Relaxed structures from a DFT study of a Si dangling bond (backed by two Si and one O) near the interface of HfO2/nitrided SiO2 on Si(001)

They can include metastable forms and reference structures, such as a clean host or a free molecule. Learned potentials proposed many of the starting structures, and made any amorphous part.

A reaction's end (H5Hf33N8O122Si124, net moment 1 μB), relaxed in r2SCAN:
292
Lattice="10.8885 0 0 0 10.8885 0 0.129 1.8907 38.3862" pbc="T T T"
O 0.241 6.092 0.014
O 2.249 8.229 0.054
Si 6.53 1.249 0.297
Si 1.683 2.217 0.262
Si 7.025 7.465 0.334
Si 9.16 9.761 0.332
Si 9.968 4.966 0.393
Si 4.723 10.549 0.425
Si 3.855 4.435 0.514
Si 1.229 7.156 0.818
Si 2.827 0.555 1.525
Si 5.551 3.143 1.51
Si 0.074 3.245 1.655
Si 8.24 5.954 1.654
Si 5.492 8.683 1.659
Si 8.13 0.41 1.777
Si 10.773 8.739 1.773
Si 2.735 5.854 1.993
Si 6.865 4.535 2.94
Si 1.421 10.098 2.945
Si 4.133 1.881 2.996
Si 9.565 1.859 2.98
Si 4.151 7.345 3.087
Si 9.477 7.327 3.134
Si 1.337 4.492 3.226
Si 6.811 9.944 3.156
Si 0.071 0.532 4.359
Si 5.436 0.491 4.402
Si 8.206 3.214 4.362
Si 5.536 5.933 4.368
Si 2.737 8.713 4.376
Si 2.792 3.17 4.47
Si 10.867 5.946 4.464
Si 8.166 8.647 4.527
Si 6.833 1.854 5.728
Si 4.152 4.592 5.749
Si 1.395 7.325 5.75
Si 9.591 10.048 5.748
Si 1.402 1.833 5.81
Si 9.521 4.566 5.799
Si 6.829 7.266 5.84
Si 4.086 10.038 5.788
Si 8.203 0.506 7.093
Si 0.032 3.22 7.144
Si 5.49 3.214 7.111
Si 2.773 5.954 7.093
Si 0.029 8.67 7.116
Si 5.452 8.664 7.146
Si 2.743 0.48 7.181
Si 8.196 5.921 7.189
Si 4.119 1.877 8.501
Si 9.532 1.851 8.485
Si 1.416 4.602 8.477
Si 6.814 4.565 8.505
Si 4.107 7.29 8.499
Si 9.596 7.295 8.513
Si 1.365 10.001 8.503
Si 6.852 10.039 8.481
Si 10.893 0.489 9.836
Si 8.193 3.235 9.844
Si 2.707 8.614 9.834
Si 8.2 8.649 9.839
Si 5.493 0.523 9.856
Si 2.764 3.257 9.864
Si 0.097 5.949 9.89
Si 5.456 5.916 9.865
Si 4.071 9.994 11.107
Si 1.351 1.891 11.162
Si 6.816 1.949 11.234
Si 9.592 4.565 11.192
Si 6.858 7.253 11.192
Si 9.578 9.982 11.204
Si 4.087 4.62 11.294
Si 1.472 7.262 11.326
Si 5.37 8.568 12.438
Si 2.717 11.384 12.424
Si 8.212 11.422 12.453
Si 10.925 3.234 12.601
Si 8.275 5.92 12.569
Si 0.069 8.627 12.606
Si 5.457 3.318 12.673
Si 2.834 5.945 12.82
Si 6.71 10.066 13.554
Si 3.982 1.871 13.824
Si 9.543 1.798 13.898
Si 1.441 10.037 13.868
Si 9.639 7.263 14.002
Si 1.364 4.562 14.11
Si 6.882 4.696 14.056
Si 4.308 7.314 14.199
Si 7.828 8.492 14.743
Si 5.198 11.158 14.949
Si 8.372 3.329 15.221
Si 3.028 8.991 15.24
Si 0.213 11.507 15.212
Si 2.419 2.83 15.307
Si 6.492 6.701 15.364
Si 10.596 5.595 15.5
O 9.51 4.405 15.611
O 4.155 10.111 15.645
O 1.279 1.726 15.798
O 5.986 1.002 16.135
H 7.986 9.143 16.05
O 10.369 10.691 16.426
H 3.109 3.321 16.521
O 7.854 2.729 16.649
O 2.274 8.568 16.628
O 7.272 6.708 16.906
O 10.797 5.868 17.113
Si 7.01 1.489 17.25
O 7.997 11.147 17.589
Si 9.412 10.365 17.679
O 2.295 6.261 17.831
O 4.466 7.805 17.829
O 9.252 8.729 17.823
Si 2.834 7.776 17.939
Si 7.982 7.713 18.026
Si 0.879 5.682 18.404
O 6.063 1.994 18.456
O 6.821 8.742 18.48
O 1.411 4.154 18.794
O 4.216 3.939 18.873
O 10.107 11.003 19.003
Si 5.425 8.219 19.073
Si 5.645 3.288 19.307
O 8.298 6.72 19.318
N 2.404 8.326 19.457
N 6.898 4.329 19.588
Si 2.797 4.209 19.663
O 0.271 6.394 19.741
O 2.724 11.069 19.846
O 5.725 6.878 19.949
O 4.828 9.416 19.964
Si 7.025 5.917 20.079
Si 3.226 9.573 20.233
O 8.397 1.903 20.302
Si 9.59 11.749 20.33
O 2.792 5.513 20.588
O 2.848 2.88 20.687
O 0.087 1.686 20.903
O 5.488 2.682 20.924
O 9.791 4.225 21.1
Hf 1.811 7.279 21.207
Hf 7.744 3.527 21.448
O 9.401 10.596 21.434
Hf 9.752 6.331 21.5
O 10.781 8.26 21.597
Hf 1.939 11.532 21.584
Si 4.088 2.757 21.747
N 7.585 5.691 21.683
Si 10.609 3.029 21.874
N 2.695 9.434 21.869
O 8.339 8.21 21.968
Si 9.591 9.199 22.183
O 0.649 5.886 22.319
O 3.611 1.39 22.498
O 1.08 3.321 22.63
O 9.336 2.498 22.735
O 4.086 3.973 22.813
O 2.996 6.745 22.871
O 5.488 8.162 23.044
Hf 7.126 7.138 23.255
O 7.011 3.398 23.394
Hf 2.158 4.942 23.419
O 1.364 11.304 23.505
O 9.229 6.341 23.663
Hf 3.657 8.53 23.673
O 9.707 9.581 23.76
O 1.457 8.363 24.311
Hf 8.369 2.299 24.547
Hf 3.078 1.267 24.592
O 4.947 2.109 24.631
Hf 5.358 4.123 24.558
O 6.391 5.878 24.767
O 7.109 11.566 24.761
Hf 0.571 9.988 24.949
O 1.093 5.64 24.989
O 3.6 10.27 25.036
O 2.056 3.013 25.052
O 3.617 4.92 25.148
O 7.51 8.289 25.063
O 9.824 11.829 25.078
O 9.918 3.654 25.18
Hf 9.947 5.642 25.346
Hf 8.319 10.092 25.349
O 3.755 7.645 25.512
Hf 0.337 2.287 25.966
Hf 1.954 7.227 26.006
O 1.503 11.496 26.012
O 9.955 9.481 26.298
O 7.723 2.58 26.442
Hf 5.785 1.411 26.478
Hf 6.926 6.853 26.546
O 5.341 3.591 26.622
O 8.497 5.726 26.64
O 3.663 1.611 26.705
Hf 3.226 3.782 26.848
O 1.44 9.064 26.76
O 10.877 6.693 27.049
Hf 3.073 10.391 27.198
O 5.593 8.188 27.336
O 7.708 10.888 27.277
O 10.234 1.8 27.629
O 1.405 3.235 27.593
O 2.628 5.932 27.642
O 5.104 10.63 27.56
O 5.855 5.761 27.927
O 8.106 8.206 28.005
Hf 10.095 8.485 27.997
Hf 8.297 1.811 28.27
O 6.219 1.949 28.429
Hf 6.579 9.548 28.538
Hf 4.399 7.171 28.62
O 3.095 8.788 28.637
O 1.931 11.226 28.668
O 3.885 3.811 28.844
Hf 5.939 3.912 28.81
Hf 0.904 5.731 28.865
Hf 0.732 1.966 29.197
O 7.929 3.598 29.334
O 10.32 10.023 29.263
O 0.568 7.669 29.36
O 10.709 4.078 29.52
O 5.619 8.311 29.84
Hf 1.535 9.59 29.933
O 9.534 1.699 29.982
O 4.638 6.049 30.331
O 7.379 10.481 30.276
O 2.058 5.665 30.37
O 1.996 2.869 30.601
Hf 3.424 4.37 30.802
O 5.525 3.58 30.894
Hf 9.306 3.69 30.9
O 0.852 11.601 30.939
O 8.818 5.59 31.119
O 3.02 9.786 31.17
Hf 9.729 10.912 31.211
O 0.181 9.27 31.641
Hf 5.478 7.46 31.729
Si 6.706 10.658 31.852
N 5.554 11.948 32.06
Si 6.044 2.66 32.155
O 7.728 2.766 32.308
O 0.158 4.109 32.339
Hf 1.189 2.258 32.396
N 5.722 9.375 32.383
Si 8.475 6.383 32.492
O 9.12 7.89 32.524
N 10.12 1.722 32.598
O 6.898 6.476 32.634
O 0.553 6.673 32.61
Hf 4.005 10.462 32.649
Si 10.717 8.129 32.719
N 8.172 10.972 32.662
O 3.082 3.855 32.818
O 4 6.945 32.898
Si 8.591 12.478 33.291
Si 10.889 5.346 33.371
O 5.573 3.432 33.505
O 2.6 12.039 33.491
O 9.288 5.56 33.653
O 2.939 9.484 34.012
Si 4.139 3.87 34.081
O 0.327 8.664 34.157
Si 3.97 6.794 34.498
O 0.715 5.044 34.796
Si 1.822 8.627 34.782
O 8.284 1.886 34.874
O 1.039 2.513 34.853
O 4.248 5.252 34.874
Si 2.493 1.743 35.017
O 2.478 7.164 35.016
O 3.672 2.805 35.216
O 5.137 7.685 35.223
H 9.061 8.138 35.691
Si 0.44 3.78 35.768
H 8.741 7.475 35.786
O 9.741 3.705 35.987
O 1.594 9.259 36.24
Si 8.681 2.522 36.329
O 2.507 11.664 36.267
O 4.243 9.701 36.634
Si 5.13 8.342 36.698
Si 2.727 10.19 36.882
O 7.39 3.093 37.156
O 1.222 3.708 37.163
O 6.571 8.733 37.312
O 9.556 12.39 37.266
H 4.618 12.087 37.395
O 4.448 7.254 37.661
O 2.915 5.254 38.285
O 8.252 10.474 38.267

A reaction's end (H5Hf33N8O122Si124, net moment 1 μB), relaxed in r2SCAN:
292
Lattice="10.8885 0 0 0 10.8885 0 0.129 1.8907 38.3862" pbc="T T T"
O 0.313 6.065 0.072
O 2.326 8.172 0.101
Si 1.692 2.238 0.249
H 10.886 8.391 0.215
Si 6.492 1.285 0.276
Si 7.028 7.474 0.312
Si 10.004 4.959 0.358
Si 9.051 9.87 0.373
Si 4.73 10.55 0.4
Si 3.87 4.438 0.51
Si 1.301 7.109 0.883
Si 2.846 0.573 1.491
Si 5.549 3.145 1.489
Si 0.077 3.241 1.645
Si 8.247 5.936 1.598
Si 5.489 8.68 1.637
Si 10.741 8.799 1.714
Si 8.042 0.488 1.798
Si 2.79 5.812 2.025
Si 6.876 4.53 2.911
Si 1.453 10.103 2.887
Si 4.148 1.878 2.979
Si 9.566 1.863 2.968
Si 4.178 7.338 3.082
Si 9.494 7.3 3.061
Si 6.794 9.938 3.144
Si 1.348 4.469 3.218
Si 0.075 0.513 4.316
Si 8.212 3.217 4.345
Si 2.743 8.704 4.34
Si 5.435 0.484 4.392
Si 5.559 5.925 4.351
Si 10.886 5.946 4.423
Si 2.8 3.152 4.454
Si 8.188 8.636 4.467
Si 6.838 1.85 5.707
Si 4.161 4.584 5.724
Si 1.4 7.325 5.719
Si 9.6 10.034 5.711
Si 1.407 1.813 5.783
Si 9.531 4.574 5.769
Si 6.856 7.263 5.807
Si 4.08 10.032 5.767
Si 8.211 0.496 7.061
Si 0.038 3.214 7.11
Si 5.495 3.209 7.09
Si 2.78 5.95 7.063
Si 0.034 8.663 7.09
Si 5.463 8.657 7.112
Si 2.743 0.469 7.165
Si 8.209 5.92 7.169
Si 1.423 4.596 8.448
Si 9.539 1.845 8.455
Si 4.123 1.871 8.48
Si 6.821 4.562 8.482
Si 4.117 7.284 8.469
Si 9.604 7.292 8.495
Si 1.367 9.992 8.486
Si 6.857 10.034 8.454
Si 5.498 0.516 9.833
Si 10.896 0.484 9.815
Si 8.199 3.227 9.818
Si 2.767 3.252 9.842
Si 5.461 5.911 9.843
Si 2.715 8.605 9.81
Si 8.204 8.645 9.817
Si 0.105 5.941 9.868
Si 1.354 1.886 11.143
Si 4.075 9.988 11.087
Si 6.821 1.943 11.212
Si 9.597 4.557 11.17
Si 6.861 7.25 11.172
Si 9.58 9.979 11.185
Si 4.091 4.615 11.273
Si 1.48 7.255 11.306
Si 5.373 8.565 12.422
Si 2.719 11.377 12.405
Si 8.215 11.418 12.436
Si 8.279 5.914 12.546
Si 10.927 3.228 12.585
Si 0.073 8.621 12.585
Si 5.462 3.313 12.652
Si 2.838 5.938 12.803
Si 6.713 10.063 13.541
Si 3.986 1.865 13.803
Si 9.545 1.792 13.884
Si 1.441 10.031 13.854
Si 6.885 4.694 14.037
Si 9.644 7.255 13.981
Si 1.367 4.556 14.095
Si 4.311 7.31 14.184
Si 7.837 8.487 14.725
Si 5.199 11.155 14.935
Si 8.372 3.325 15.205
Si 3.028 8.986 15.228
Si 0.213 11.501 15.202
Si 2.423 2.824 15.289
Si 6.497 6.699 15.35
Si 10.598 5.589 15.489
O 9.513 4.397 15.595
O 4.156 10.107 15.629
O 1.284 1.72 15.781
H 8.005 9.138 16.03
O 5.976 1.002 16.127
O 10.372 10.693 16.425
H 3.114 3.315 16.503
O 7.848 2.729 16.633
O 2.275 8.569 16.618
O 7.27 6.71 16.895
O 10.793 5.863 17.103
Si 7.004 1.489 17.238
O 7.993 11.148 17.574
Si 9.408 10.366 17.673
O 2.286 6.265 17.825
O 4.459 7.804 17.828
O 9.245 8.73 17.817
Si 2.827 7.779 17.934
Si 7.975 7.712 18.021
Si 0.872 5.681 18.398
O 6.064 1.994 18.45
O 6.814 8.741 18.475
O 1.407 4.154 18.788
O 4.211 3.933 18.869
O 10.095 11.002 19.002
Si 5.419 8.217 19.071
Si 5.64 3.283 19.307
O 8.29 6.718 19.312
N 2.395 8.33 19.452
N 6.891 4.325 19.592
Si 2.793 4.209 19.659
O 0.263 6.391 19.736
O 5.72 6.876 19.947
O 2.72 11.071 19.852
O 4.822 9.413 19.963
Si 7.02 5.915 20.078
Si 3.22 9.572 20.233
O 8.389 1.897 20.31
Si 9.583 11.745 20.334
O 2.791 5.518 20.576
O 2.839 2.885 20.689
O 0.08 1.683 20.908
O 5.477 2.677 20.923
O 9.784 4.22 21.105
Hf 1.807 7.273 21.203
O 9.403 10.591 21.439
Hf 7.736 3.525 21.453
Hf 9.747 6.327 21.503
O 10.775 8.254 21.603
Hf 1.93 11.524 21.591
Si 4.078 2.756 21.748
N 7.58 5.691 21.683
Si 10.602 3.024 21.881
N 2.688 9.429 21.869
O 8.333 8.208 21.974
Si 9.586 9.194 22.191
O 0.645 5.879 22.317
O 3.599 1.391 22.502
O 1.071 3.317 22.638
O 9.328 2.495 22.742
O 4.079 3.971 22.817
O 2.988 6.74 22.872
O 5.48 8.156 23.049
Hf 7.12 7.135 23.26
O 7.002 3.396 23.399
Hf 2.149 4.938 23.426
O 1.357 11.297 23.512
O 9.223 6.335 23.667
Hf 3.648 8.525 23.677
O 9.7 9.576 23.768
O 1.451 8.359 24.317
Hf 3.069 1.262 24.599
O 4.937 2.105 24.639
Hf 8.359 2.295 24.553
Hf 5.348 4.119 24.564
O 6.381 5.874 24.772
O 7.101 11.562 24.77
O 1.082 5.638 24.993
Hf 0.564 9.983 24.958
O 3.592 10.265 25.044
O 2.047 3.008 25.061
O 7.5 8.287 25.07
O 9.815 11.825 25.086
O 9.908 3.651 25.19
O 3.606 4.915 25.154
Hf 9.937 5.639 25.354
Hf 8.311 10.089 25.36
O 3.748 7.637 25.515
Hf 0.328 2.283 25.975
Hf 1.948 7.222 26.014
O 1.494 11.491 26.021
O 9.948 9.478 26.31
O 7.712 2.579 26.448
Hf 5.774 1.408 26.488
O 5.33 3.589 26.63
O 8.485 5.73 26.646
Hf 6.911 6.852 26.552
O 3.653 1.607 26.713
O 1.435 9.059 26.766
Hf 3.216 3.778 26.856
O 10.868 6.689 27.059
Hf 3.062 10.388 27.21
O 5.58 8.186 27.35
O 7.697 10.886 27.289
O 10.224 1.796 27.638
O 1.396 3.23 27.602
O 2.618 5.928 27.65
O 5.093 10.628 27.573
O 5.843 5.759 27.935
O 8.094 8.205 28.016
Hf 10.083 8.481 28.009
Hf 8.287 1.814 28.277
O 6.209 1.949 28.438
Hf 4.388 7.167 28.636
Hf 6.567 9.546 28.553
O 3.082 8.784 28.651
O 1.917 11.22 28.68
Hf 5.926 3.911 28.823
O 3.873 3.808 28.855
Hf 0.894 5.728 28.875
Hf 0.72 1.964 29.208
O 7.917 3.598 29.346
O 10.307 10.014 29.282
O 0.555 7.665 29.373
O 10.699 4.074 29.53
O 5.607 8.307 29.856
Hf 1.522 9.587 29.949
O 9.521 1.694 29.99
O 4.633 6.041 30.343
O 7.365 10.473 30.295
O 2.052 5.663 30.377
O 1.986 2.864 30.613
Hf 3.413 4.364 30.815
O 5.508 3.572 30.906
Hf 9.297 3.684 30.914
O 0.838 11.6 30.952
O 8.813 5.585 31.137
O 3.01 9.786 31.183
Hf 9.715 10.912 31.224
Hf 5.466 7.453 31.745
O 0.173 9.277 31.67
Si 6.691 10.653 31.871
N 5.537 11.941 32.077
Si 6.025 2.654 32.168
O 7.708 2.767 32.317
O 0.151 4.112 32.343
Hf 1.179 2.255 32.409
N 5.708 9.368 32.403
Si 8.468 6.383 32.507
O 9.109 7.892 32.542
N 10.102 1.734 32.602
O 6.89 6.474 32.646
O 0.547 6.681 32.616
Si 10.706 8.133 32.745
Hf 3.989 10.453 32.669
N 8.158 10.975 32.679
O 3.062 3.839 32.832
O 3.984 6.931 32.908
Si 8.575 12.486 33.301
Si 10.887 5.351 33.373
O 5.552 3.422 33.52
O 2.579 12.025 33.516
O 9.288 5.568 33.669
O 2.91 9.473 34.022
Si 4.117 3.856 34.097
O 0.304 8.645 34.196
Si 3.955 6.783 34.51
O 0.724 5.041 34.791
Si 1.805 8.62 34.812
O 8.269 1.905 34.883
O 1.019 2.502 34.87
O 4.226 5.24 34.887
Si 2.47 1.727 35.044
O 2.47 7.16 35.04
O 3.65 2.791 35.234
O 5.131 7.673 35.221
Si 0.432 3.785 35.767
O 9.732 3.73 35.977
Si 8.655 2.567 36.328
O 1.593 9.252 36.275
O 2.484 11.653 36.304
O 4.248 9.706 36.612
Si 5.142 8.351 36.686
Si 2.735 10.176 36.914
O 7.364 3.158 37.139
O 1.212 3.72 37.162
O 6.594 8.759 37.272
O 9.508 12.452 37.3
H 9.671 6.358 37.42
H 4.624 12.077 37.374
O 4.481 7.278 37.678
O 2.915 5.279 38.261
O 8.247 10.508 38.286

A reaction's end (H5Hf33N8O122Si124, net moment 1 μB), relaxed in HSE06:
292
Lattice="10.8885 0 0 0 10.8885 0 0.129 1.8907 38.3862" pbc="T T T"
O 0.245 6.11 0.038
O 2.235 8.253 0.058
Si 6.537 1.247 0.312
Si 1.692 2.231 0.278
Si 7.032 7.475 0.349
Si 9.169 9.766 0.347
Si 9.974 4.986 0.412
Si 3.872 4.435 0.532
Si 4.726 10.558 0.453
Si 1.234 7.173 0.832
Si 2.833 0.571 1.547
Si 5.561 3.139 1.526
Si 0.084 3.262 1.667
Si 8.243 5.966 1.671
Si 5.503 8.694 1.676
Si 8.142 0.417 1.788
Si 10.78 8.752 1.792
Si 2.748 5.868 1.997
Si 6.872 4.54 2.949
Si 4.142 1.89 3.011
Si 9.575 1.872 2.986
Si 1.429 10.111 2.959
Si 9.482 7.34 3.147
Si 4.16 7.356 3.096
Si 1.349 4.509 3.233
Si 6.822 9.956 3.167
Si 0.078 0.546 4.365
Si 5.445 0.5 4.41
Si 8.215 3.224 4.367
Si 5.545 5.942 4.372
Si 2.746 8.724 4.382
Si 2.801 3.184 4.474
Si 10.876 5.959 4.468
Si 8.174 8.659 4.536
Si 6.841 1.865 5.73
Si 1.411 1.847 5.811
Si 4.16 4.605 5.75
Si 9.53 4.577 5.799
Si 1.402 7.338 5.75
Si 6.837 7.277 5.842
Si 4.095 10.048 5.792
Si 9.599 10.062 5.75
Si 8.209 0.517 7.09
Si 0.04 3.232 7.142
Si 5.498 3.227 7.107
Si 2.781 5.967 7.09
Si 0.037 8.683 7.113
Si 5.46 8.674 7.144
Si 2.751 0.493 7.179
Si 8.206 5.933 7.186
Si 4.128 1.89 8.495
Si 9.54 1.862 8.477
Si 1.424 4.615 8.47
Si 6.821 4.578 8.498
Si 4.115 7.301 8.493
Si 9.605 7.308 8.507
Si 1.373 10.013 8.497
Si 6.859 10.051 8.475
Si 5.5 0.536 9.846
Si 10.9 0.5 9.825
Si 8.201 3.246 9.829
Si 2.715 8.626 9.822
Si 8.209 8.663 9.828
Si 2.771 3.269 9.853
Si 5.464 5.93 9.856
Si 0.107 5.962 9.88
Si 1.356 1.905 11.146
Si 4.075 10.008 11.092
Si 6.823 1.962 11.219
Si 9.599 4.576 11.172
Si 6.866 7.27 11.179
Si 9.586 9.994 11.192
Si 4.094 4.634 11.279
Si 1.483 7.274 11.313
Si 5.377 8.588 12.418
Si 2.718 11.394 12.404
Si 8.222 11.438 12.433
Si 8.282 5.931 12.543
Si 0.042 3.249 12.58
Si 0.077 8.638 12.588
Si 5.463 3.331 12.651
Si 2.843 5.957 12.804
Si 6.719 10.085 13.533
Si 3.986 1.882 13.796
Si 9.552 1.815 13.876
Si 1.443 10.05 13.853
Si 6.888 4.711 14.024
Si 9.65 7.263 13.972
Si 1.37 4.571 14.086
Si 4.318 7.332 14.172
Si 7.839 8.494 14.699
Si 5.202 11.174 14.925
Si 8.374 3.347 15.191
Si 3.036 9.005 15.217
Si 0.215 11.522 15.196
Si 2.424 2.839 15.278
Si 6.489 6.718 15.318
Si 10.602 5.6 15.477
O 9.512 4.416 15.582
O 4.162 10.124 15.611
O 1.286 1.739 15.768
H 8.001 9.137 16.009
O 5.964 1.029 16.118
O 10.367 10.719 16.415
H 3.114 3.331 16.491
O 7.84 2.747 16.611
O 2.286 8.588 16.605
O 7.247 6.743 16.863
O 10.806 5.872 17.086
Si 7 1.512 17.221
O 7.987 11.171 17.549
Si 9.398 10.39 17.656
O 2.287 6.29 17.813
O 4.458 7.819 17.821
O 9.227 8.757 17.794
Si 2.829 7.8 17.922
Si 7.958 7.737 17.989
O 6.071 2.016 18.439
Si 0.879 5.699 18.384
O 6.804 8.761 18.458
O 1.42 4.176 18.767
O 4.218 3.947 18.852
O 10.08 11.025 18.987
Si 5.418 8.228 19.06
Si 5.642 3.298 19.298
O 8.278 6.733 19.268
N 2.397 8.352 19.437
Si 2.802 4.231 19.638
N 6.891 4.338 19.593
O 0.268 6.403 19.722
O 2.734 11.086 19.848
O 5.727 6.889 19.931
O 4.826 9.419 19.96
Si 7.029 5.934 20.056
Si 3.227 9.586 20.219
O 8.397 1.911 20.316
Si 9.585 11.757 20.327
O 2.799 5.542 20.547
O 2.841 2.916 20.673
O 0.083 1.687 20.907
O 5.472 2.691 20.908
O 9.791 4.228 21.105
Hf 1.813 7.285 21.182
Hf 7.748 3.545 21.441
O 9.413 10.593 21.42
Hf 9.756 6.338 21.501
O 10.78 8.261 21.597
Hf 1.937 11.517 21.584
Si 4.074 2.773 21.73
N 7.597 5.713 21.659
Si 10.607 3.032 21.875
N 2.69 9.439 21.852
O 8.346 8.217 21.97
Si 9.595 9.204 22.181
O 0.658 5.891 22.298
O 3.594 1.412 22.486
O 1.071 3.332 22.634
O 9.336 2.506 22.737
O 4.083 3.982 22.804
O 2.989 6.754 22.852
O 5.486 8.163 23.048
Hf 7.127 7.148 23.251
O 7.017 3.413 23.39
Hf 2.156 4.955 23.411
O 1.376 11.307 23.509
O 9.23 6.337 23.651
Hf 3.652 8.532 23.669
O 9.711 9.597 23.754
O 1.464 8.373 24.314
Hf 8.37 2.305 24.543
Hf 5.356 4.128 24.548
Hf 3.08 1.272 24.59
O 4.948 2.117 24.63
O 6.39 5.886 24.762
O 7.117 11.573 24.762
O 1.089 5.655 24.978
Hf 0.577 9.995 24.951
O 3.599 10.277 25.036
O 2.056 3.012 25.061
O 3.613 4.914 25.139
O 7.509 8.298 25.06
O 9.824 11.836 25.084
O 9.915 3.659 25.189
Hf 9.946 5.649 25.339
Hf 8.322 10.099 25.352
O 3.75 7.645 25.498
Hf 0.34 2.293 25.97
Hf 1.955 7.234 26.007
O 1.506 11.502 26.012
O 9.958 9.471 26.289
O 7.717 2.588 26.434
Hf 5.785 1.421 26.477
Hf 6.916 6.866 26.543
O 5.337 3.601 26.618
O 8.498 5.758 26.627
O 3.665 1.615 26.7
Hf 3.227 3.784 26.844
O 1.446 9.072 26.757
O 10.88 6.693 27.045
Hf 3.072 10.4 27.201
O 5.587 8.192 27.347
O 7.706 10.898 27.28
O 10.241 1.811 27.632
O 1.405 3.245 27.596
O 2.624 5.936 27.634
O 5.106 10.639 27.557
O 5.858 5.771 27.937
O 8.101 8.224 28.001
Hf 10.093 8.486 27.995
Hf 8.301 1.83 28.26
O 6.227 1.96 28.422
Hf 6.574 9.557 28.542
Hf 4.403 7.173 28.639
O 3.094 8.792 28.644
O 1.928 11.226 28.675
O 3.891 3.823 28.843
Hf 5.941 3.917 28.812
Hf 0.902 5.728 28.863
Hf 0.734 1.975 29.201
O 7.929 3.599 29.343
O 10.322 10.015 29.27
O 0.56 7.665 29.352
O 10.712 4.074 29.539
O 5.627 8.308 29.845
Hf 1.532 9.592 29.938
O 9.53 1.697 29.969
O 4.646 6.054 30.349
O 7.375 10.482 30.285
O 2.071 5.671 30.35
O 1.998 2.87 30.615
Hf 3.426 4.374 30.8
O 5.514 3.57 30.894
Hf 9.309 3.673 30.921
O 0.839 11.611 30.943
O 8.829 5.573 31.16
O 3.007 9.801 31.182
Hf 9.725 10.922 31.205
O 0.169 9.27 31.647
Hf 5.496 7.467 31.738
Si 6.707 10.665 31.857
N 5.551 11.947 32.068
Si 6.033 2.659 32.159
O 7.71 2.769 32.316
Hf 1.184 2.272 32.4
O 0.165 4.123 32.363
N 5.722 9.385 32.384
Si 8.486 6.381 32.521
N 10.097 1.765 32.566
O 6.911 6.486 32.648
O 0.552 6.681 32.637
O 9.125 7.888 32.551
Si 10.718 8.137 32.737
Hf 4.006 10.467 32.654
N 8.175 10.982 32.662
O 3.084 3.868 32.818
O 4.018 6.973 32.911
Si 8.583 12.491 33.289
Si 10.891 5.355 33.397
O 5.561 3.432 33.505
O 2.594 12.055 33.495
O 9.296 5.573 33.69
O 2.944 9.502 34.03
Si 4.134 3.882 34.08
O 0.336 8.679 34.167
Si 3.977 6.811 34.506
O 0.713 5.042 34.82
Si 1.83 8.639 34.79
O 8.3 1.89 34.877
O 1.037 2.513 34.875
O 4.256 5.265 34.866
Si 2.494 1.752 35.022
O 2.484 7.175 35.015
O 3.662 2.824 35.216
O 5.136 7.697 35.242
Si 0.442 3.779 35.792
O 9.747 3.696 36.016
H 7.171 5.795 36.117
Si 8.684 2.512 36.341
O 1.605 9.262 36.251
O 2.534 11.662 36.261
H 7.75 6.136 36.438
Si 5.145 8.344 36.72
O 4.247 9.694 36.672
Si 2.734 10.194 36.893
O 7.391 3.069 37.17
O 1.226 3.718 37.185
O 6.585 8.752 37.322
O 9.556 12.38 37.276
H 4.612 12.096 37.425
O 4.492 7.246 37.686
O 2.927 5.262 38.304
O 8.265 10.476 38.297
